Relaxed surfaces of Tl3SbS3 (R3m)

Miller indices refer to the conventional cell with roughly a = 9.5 Å, c = 7.4 Å. A slab's termination, or an adsorbate's site, needn't be the most stable one. Unless it was free, the lattice is the bulk crystal's, which may come from another functional.

A (10-11) slab (9 S, 3 Sb and 9 Tl atoms), relaxed in r2SCAN+rVV10 with the first 7 atoms held:
21
Lattice="6.0255 0 0 -1.5023 5.8353 0 0 0 28.7986" pbc="T T F"
Tl 5.39 2.164 12.704
Tl 0.752 5.759 12.704
S 3.512 4.53 12.83
S 3.512 1.498 14.977
S 0.575 3.774 14.977
Sb 3.011 3.885 15.133
Tl 0.752 0.971 16.095
Tl 3.767 1.84 7.241
Tl 0.843 4.107 7.241
S 0.437 0.564 7.267
S 5.023 3.427 9.492
S 2.066 5.718 9.492
Sb 0.001 0.002 9.57
Tl 2.257 2.912 10.611
Tl 3.838 0.219 18.169
Tl -0.745 3.772 18.169
S 2.014 2.598 18.38
S 5.063 1.762 20.482
S 0.444 5.342 20.482
Sb 1.462 1.886 20.655
Tl 3.667 4.73 21.514

A (01-12) slab (12 S, 4 Sb and 12 Tl atoms), relaxed in r2SCAN+rVV10 with the first 11 atoms held:
28
Lattice="6.0255 0 0 0 9.5246 0 0 0 27.4929" pbc="T T F"
S 5.014 2.905 12.042
S 5.014 6.62 12.042
Tl 2.255 1.829 12.649
Tl 2.255 7.696 12.649
S 2.077 4.762 13.357
Sb 4.513 4.762 13.549
Tl 5.39 0 13.944
S 3.512 1.858 15.414
S 3.512 7.667 15.414
Tl 0.752 2.934 16.021
Tl 0.752 6.591 16.021
Tl 2.337 0 7.318
S 0.598 1.857 8.737
S 0.598 7.667 8.737
Tl 3.86 2.851 9.265
Tl 3.86 6.673 9.265
S 3.667 0 10.058
Sb 0.107 0 10.226
Tl 0.917 4.762 10.54
S 0.562 0 16.761
Sb 2.999 0 16.929
Tl 3.85 4.762 17.179
S 2.119 2.867 18.773
S 2.119 6.657 18.773
Tl 5.192 1.885 19.338
Tl 5.192 7.639 19.338
S 5.247 4.762 19.931
Sb 1.642 4.762 20.233

A (11-23) slab (15 S, 5 Sb and 15 Tl atoms), relaxed in r2SCAN+rVV10 with the first 14 atoms held:
35
Lattice="6.0255 0 0 1.5023 14.6794 0 0 0 26.0488" pbc="T T F"
S 6.516 11.429 11.245
Tl 0.866 4.549 11.576
S 3.58 9.319 12.099
Tl 3.757 12.337 12.083
Sb 6.016 9.275 12.285
S 5.014 2.403 12.58
Tl 2.255 1.217 12.924
S 5.014 6.019 13.433
Tl 6.892 13.819 13.764
S 2.077 3.909 14.287
Tl 2.255 6.927 14.271
Sb 4.513 3.865 14.473
S 5.014 11.673 14.768
Tl 2.255 10.487 15.112
Tl 2.296 0.634 7.309
S 2.098 13.174 8.309
Tl 5.33 12.079 8.559
S 0.576 2.13 9.121
Tl 2.337 9.954 9.413
Tl 3.83 2.974 9.859
S 3.645 0.022 9.961
Sb 1.585 14.665 10.156
S 6.503 7.83 10.407
Tl 3.794 6.687 10.746
S 3.494 0.629 15.663
Tl 5.347 8.473 15.807
Tl 0.694 1.532 16.418
S 2.09 13.211 16.507
Sb 4.526 13.133 16.667
S 3.627 6.242 16.937
Tl 0.607 5.195 17.323
S 3.626 9.943 17.796
S 6.75 7.856 18.463
Tl 6.797 10.852 18.592
Sb 3.144 7.764 18.779

A (0001) slab (15 S, 5 Sb and 15 Tl atoms), relaxed in r2SCAN+rVV10 with the first 14 atoms held:
35
Lattice="9.5246 0 0 4.7623 8.2485 0 0 0 25.9974" pbc="T T F"
Sb 9.525 5.499 11.408
Tl 1.829 1.056 12.127
Tl 7.696 1.056 12.127
Tl 4.762 6.137 12.127
S 4.762 0.604 12.7
S 2.905 3.822 12.7
S 6.62 3.822 12.7
Sb 4.762 2.75 13.871
Tl 9.525 3.387 14.59
Tl 7.696 6.555 14.59
Tl 11.353 6.555 14.59
S 1.858 1.073 15.164
S 7.667 1.073 15.164
S 4.762 6.103 15.164
Tl 9.525 3.202 7.223
Tl 7.535 6.648 7.223
Tl 11.514 6.648 7.223
S 1.864 1.076 7.888
S 7.661 1.076 7.888
S 4.762 6.096 7.888
Sb 0 0 9.059
Tl 4.762 0.636 9.634
Tl 2.932 3.807 9.634
Tl 6.593 3.807 9.634
S 9.525 3.356 10.248
S 7.669 6.57 10.248
S 11.38 6.57 10.248
Sb 0 0 16.391
Tl 4.762 0.57 16.98
Tl 2.875 3.839 16.98
Tl 6.65 3.839 16.98
S 9.525 3.36 17.633
S 7.672 6.568 17.633
S 11.377 6.568 17.633
Sb 9.525 5.499 18.79

A (31-42) slab (18 S, 6 Sb and 18 Tl atoms), relaxed in r2SCAN+rVV10 with the first 21 atoms held:
42
Lattice="6.0255 0 0 0.0165 16.5121 0 0 0 28.9181" pbc="T T F"
S 3.512 5.332 11.619
S 5.098 10.836 11.95
Tl 3.773 14.067 11.993
Sb 1.509 10.993 12.06
Tl 5.39 3.06 12.288
S 2.009 8.69 12.709
Tl 2.255 0.947 13.035
S 5.03 16.343 13.564
S 0.575 5.335 13.895
Tl 5.276 8.566 13.938
Sb 3.011 5.491 14.005
Tl 0.883 14.07 14.233
S 3.512 3.189 14.654
Tl 3.773 11.958 14.98
S 0.507 10.841 15.509
S 2.094 16.345 15.84
Tl 0.752 3.064 15.883
Sb 4.53 16.502 15.95
Tl 2.385 8.569 16.179
S 5.03 14.199 16.599
Tl 5.276 6.456 16.925
Tl 3.072 1.064 7.524
S 0.457 16.254 7.68
Tl 2.323 13.969 8.458
Tl 5.285 11.881 9.183
S 2.001 10.821 9.697
S 3.59 16.328 10.02
Sb 0.021 16.47 10.038
Tl 3.846 8.563 10.378
S 0.483 14.167 10.76
Tl 0.78 6.425 11.132
S 2.001 5.41 17.482
S 3.585 10.843 17.817
Tl 2.198 14.043 17.802
Sb 6.017 10.992 17.897
Tl 3.761 3.094 17.967
S 0.458 8.692 18.563
S 5.034 5.368 19.739
Tl 3.645 8.483 19.732
Sb 1.468 5.38 19.882
S 1.832 3.043 20.326
Tl 4.712 3.12 21.45

A (12-32) slab (15 S, 5 Sb and 15 Tl atoms), relaxed in r2SCAN+rVV10 with the first 18 atoms held:
35
Lattice="7.3831 0 0 -2.4521 11.0005 0 0 0 28.3345" pbc="T T F"
Tl 3.68 0.472 11.603
S 3.335 9.305 11.566
Tl 5.013 4.069 11.966
S -0.356 8.399 12.089
Tl 1.321 3.113 12.518
Sb 1.224 6.868 13.154
S 5.732 1.593 13.543
S -0.356 5.182 13.948
Tl 4.92 7.349 13.986
Tl -1.131 10.947 14.348
S 3.335 4.275 14.472
Tl 2.561 9.99 14.901
Sb 4.915 2.745 15.537
S -0.412 8.47 15.925
S 3.335 1.058 16.331
Tl 1.228 3.226 16.369
Tl 2.561 6.823 16.731
S 7.027 0.152 16.855
Tl 3.168 10.545 7.7
S -1.653 9.883 8.821
S 5.745 1.506 9.742
Tl 1.267 8.13 9.662
Tl 4.998 7.291 10.149
Sb 7.369 0.032 10.796
S 1.999 5.71 11.176
Tl -1.157 5.777 17.081
Sb -1.243 9.599 17.907
S 3.49 4.425 18.497
S 4.495 8.001 18.713
Tl 2.441 10.067 18.746
S 0.763 7.048 19.095
Tl 2.607 1.73 19.307
S 0.159 3.48 19.509
Sb 1.797 5.13 20.152
Tl 5.538 5.664 20.473

A (21-31) slab (12 S, 4 Sb and 12 Tl atoms), relaxed in r2SCAN+rVV10 with the first 13 atoms held:
28
Lattice="6.0255 0 0 1.5187 11.1811 0 0 0 28.3258" pbc="T T F"
Tl 5.39 3.389 11.842
Tl 5.276 9.098 12.508
Tl 2.255 1.438 12.945
S 6.601 5.909 13.028
Sb 3.011 6.082 13.11
S 5.014 0.431 13.66
S 3.512 3.928 14.149
Tl 2.385 9.491 14.714
Tl 0.752 4.019 15.381
Tl 5.276 7.54 15.817
S 2.077 0.83 15.901
Sb 4.513 1.003 15.982
S 2.009 6.533 16.532
Tl 3.104 0.548 7.48
S 1.978 10.47 7.879
Tl 3.844 8.375 9.059
Tl 6.791 6.448 10.13
S 5.111 10.987 10.172
Sb 1.544 11.11 10.159
S 3.499 5.469 10.813
S 1.995 8.969 11.276
S 6.5 10.033 17.044
Tl 3.8 4.397 17.459
Tl 3.634 10.107 18.232
S 5.059 6.96 18.765
Sb 1.493 7.001 18.891
S 1.878 4.804 19.799
Tl 4.663 5.159 20.925
